Relaxed structures: P-3m1 CaI2(0001) on P-3m1 CaMg2Sb2(0001)

1 cell of CaI2(0001) on 1 of CaMg2Sb2(0001), with [2-1-10] along [11-20]; the film is strained by +4.0% and +4.0% in the plane and −3.5% along its normal. The learned potential PET-MAD placed the film on the substrate, for up to three pairs of terminations. DFT then relaxed up to 6 Å on each side of the interface, with the rest of the substrate held and the rest of the film rigid, and the same atoms of each slab alone.

The interface (6 Ca, 6 I, 6 Mg and 6 Sb atoms), relaxed in r2SCAN+rVV10:
24
Lattice="4.6518 0 0 -2.3259 4.0286 0 0 0 53.76" pbc="T T F"
Mg 2.323 1.347 6.88
Sb -0.001 2.689 7.474
Ca 0.004 0.002 9.431
Sb 2.326 1.343 11.258
Mg 0 2.686 12.185
Mg 2.326 1.343 14.163
Sb 0 2.686 15.09
Ca 0 0 16.943
Sb 2.326 1.343 18.796
Mg 0 2.686 19.723
Mg 2.326 1.343 21.701
Sb -0.001 2.685 22.625
Ca 2.324 4.027 24.457
Sb 2.322 1.34 26.389
Mg -0.003 2.682 27.003
I -0.026 2.667 30.206
Ca 2.3 4.01 31.869
I 2.299 1.324 33.547
I -0.031 2.671 36.88
Ca 2.295 4.013 38.582
I 2.295 1.328 40.281
I -0.04 2.671 43.615
Ca 2.287 4.011 45.309
I 2.289 1.327 46.987

The strained slab of P-3m1 CaI2(0001) alone (3 Ca and 6 I atoms), relaxed in r2SCAN+rVV10:
9
Lattice="4.6518 0 0 -2.3259 4.0286 0 0 0 30.24" pbc="T T F"
I -0.031 2.678 6.714
Ca 2.295 4.02 8.401
I 2.294 1.334 10.094
I -0.033 2.672 13.418
Ca 2.293 4.014 15.12
I 2.293 1.329 16.819
I -0.041 2.672 20.154
Ca 2.286 4.012 21.848
I 2.287 1.328 23.526
